Relaxed structures: Fm-3m TiN(100) on Pn-3m Ag2O(100)

5 cells of TiN(100) on 2 of Ag2O(100), with [031] along [011]; the film is strained by −0.1% and −0.1% in the plane and +0.2% along its normal. The learned potential PET-MAD placed the film on the substrate, for up to three pairs of terminations. DFT then relaxed up to 6 Å on each side of the interface, with the rest of the substrate held and the rest of the film rigid, and the same atoms of each slab alone.

The interface (40 Ag, 30 N, 20 O and 30 Ti atoms), relaxed in r2SCAN+rVV10:
120
Lattice="4.7286 4.7286 0 -4.7286 4.7286 0 0 0 48" pbc="T T F"
Ag -1.149 1.167 6.913
Ag -1.149 5.896 6.913
O -2.673 2.689 7.14
O 2.055 2.689 7.14
Ag 1.121 1.397 8.41
Ag -1.383 3.624 8.411
Ag 3.346 3.624 8.411
Ag 1.121 6.126 8.41
O 0.004 0.011 9.5
O 0.004 4.739 9.5
Ag -1.169 1.176 10.73
Ag -3.551 3.559 10.715
Ag 1.177 3.559 10.715
Ag -1.169 5.904 10.73
O -2.364 2.364 11.909
O 2.364 2.364 11.909
Ag 1.182 1.182 13.091
Ag -1.182 3.546 13.091
Ag 3.546 3.546 13.091
Ag 1.182 5.911 13.091
O 0 0 14.274
O 0 4.729 14.274
Ag -1.182 1.182 15.456
Ag -3.546 3.546 15.456
Ag 1.182 3.546 15.456
Ag -1.182 5.911 15.456
O -2.364 2.364 16.638
O 2.364 2.364 16.638
Ag 1.182 1.182 17.82
Ag -1.182 3.546 17.82
Ag 3.546 3.546 17.82
Ag 1.182 5.911 17.82
O 0 0 19.002
O 0 4.729 19.002
Ag -1.182 1.182 20.184
Ag -3.546 3.546 20.184
Ag 1.182 3.546 20.184
Ag -1.182 5.911 20.184
O -2.364 2.364 21.366
O 2.364 2.364 21.366
Ag 1.182 1.182 22.549
Ag -1.182 3.546 22.549
Ag 3.546 3.546 22.549
Ag 1.182 5.911 22.549
O 0 0 23.731
O 0 4.729 23.731
Ag 1.358 3.588 24.843
Ag -1.188 6.062 24.793
Ag -0.951 1.464 24.859
Ag -3.288 3.812 24.897
O -1.884 2.871 26.083
O -2.037 7.355 26.145
Ag 1.142 6.024 26.256
Ag 1.075 1.345 26.999
Ag -0.424 8.46 27.233
Ag -1.018 4.454 27.316
Ag -1.434 1.568 28.024
Ag 1.655 3.857 28.09
O -3.231 4.144 28.406
O 0.166 6.011 28.421
Ti -3.333 4.065 30.131
Ti 0.385 5.98 30.157
N 0.44 1.208 30.523
N 1.367 4.038 30.474
N -1.469 4.995 30.529
Ti 3.279 4.976 30.548
N 2.31 6.888 30.485
N -0.527 7.841 30.507
Ti -0.513 3.111 30.576
Ti -2.416 6.852 30.602
Ti 0.437 1.163 32.611
N -0.517 3.089 32.565
N -3.354 4.046 32.596
Ti 1.354 4.09 32.612
Ti -1.468 4.982 32.613
N 3.261 4.989 32.562
N 0.425 5.932 32.578
N -2.414 6.889 32.574
Ti 2.285 6.901 32.59
Ti -0.475 7.811 32.61
N 0.426 1.202 34.734
Ti -0.526 3.106 34.671
Ti -3.361 4.032 34.726
N 1.372 4.045 34.726
N -1.464 4.988 34.735
Ti 3.263 4.989 34.676
Ti 0.431 5.946 34.719
Ti -2.406 6.87 34.674
N 2.313 6.882 34.725
N -0.516 7.823 34.73
Ti 0.426 1.206 36.844
N -0.518 3.096 36.814
N -3.355 4.042 36.814
Ti 1.371 4.043 36.844
Ti -1.466 4.989 36.844
N 3.265 4.987 36.814
N 0.428 5.933 36.814
N -2.409 6.879 36.814
Ti 2.317 6.881 36.844
Ti -0.52 7.826 36.844
N 0.428 1.204 38.945
Ti -0.52 3.096 38.925
Ti -3.357 4.042 38.925
N 1.374 4.041 38.945
N -1.463 4.987 38.945
Ti 3.263 4.988 38.925
Ti 0.426 5.933 38.925
Ti -2.411 6.879 38.925
N 2.319 6.878 38.945
N -0.518 7.824 38.945
Ti 0.428 1.204 40.927
Ti 1.373 4.042 40.927
Ti -1.464 4.987 40.927
Ti 2.319 6.879 40.927
Ti -0.518 7.824 40.927
N -0.517 3.097 41.11
N -3.354 4.043 41.11
N 3.266 4.989 41.11
N 0.428 5.934 41.11
N -2.409 6.88 41.11

The strained slab of Fm-3m TiN(100) alone (30 N and 30 Ti atoms), relaxed in r2SCAN+rVV10:
60
Lattice="4.7286 4.7286 0 -4.7286 4.7286 0 0 0 24" pbc="T T F"
N 0.43 1.187 6.673
N 1.376 4.024 6.673
N -1.461 4.97 6.673
N 2.321 6.862 6.673
N -0.516 7.807 6.673
Ti -0.516 3.079 6.848
Ti -3.353 4.024 6.848
Ti 3.267 4.97 6.848
Ti 0.43 5.916 6.848
Ti -2.407 6.862 6.848
N -0.516 3.079 8.821
N -3.353 4.025 8.821
N 3.267 4.97 8.821
N 0.43 5.916 8.821
N -2.407 6.862 8.821
Ti 0.43 1.188 8.857
Ti 1.376 4.025 8.857
Ti -1.461 4.97 8.857
Ti 2.321 6.862 8.857
Ti -0.516 7.807 8.857
Ti -0.515 3.079 10.911
Ti -3.352 4.024 10.911
Ti 3.268 4.97 10.911
Ti 0.43 5.916 10.911
Ti -2.407 6.862 10.911
N 0.43 1.187 10.971
N 1.376 4.024 10.971
N -1.461 4.97 10.971
N 2.322 6.861 10.971
N -0.515 7.807 10.971
N -0.514 3.078 13.044
N -3.351 4.024 13.044
N 3.269 4.97 13.044
N 0.432 5.915 13.044
N -2.406 6.861 13.044
Ti 0.429 1.189 13.074
Ti 1.375 4.026 13.074
Ti -1.462 4.971 13.074
Ti 2.321 6.863 13.074
Ti -0.516 7.809 13.074
N 0.432 1.186 15.175
Ti -0.516 3.078 15.155
Ti -3.353 4.024 15.155
N 1.377 4.024 15.175
N -1.46 4.969 15.175
Ti 3.267 4.97 15.155
Ti 0.43 5.915 15.155
Ti -2.407 6.861 15.155
N 2.323 6.861 15.175
N -0.514 7.806 15.175
Ti 0.431 1.187 17.157
Ti 1.377 4.024 17.157
Ti -1.46 4.97 17.157
Ti 2.323 6.861 17.157
Ti -0.514 7.807 17.157
N -0.513 3.079 17.34
N -3.351 4.025 17.34
N 3.269 4.971 17.34
N 0.432 5.917 17.34
N -2.405 6.862 17.34
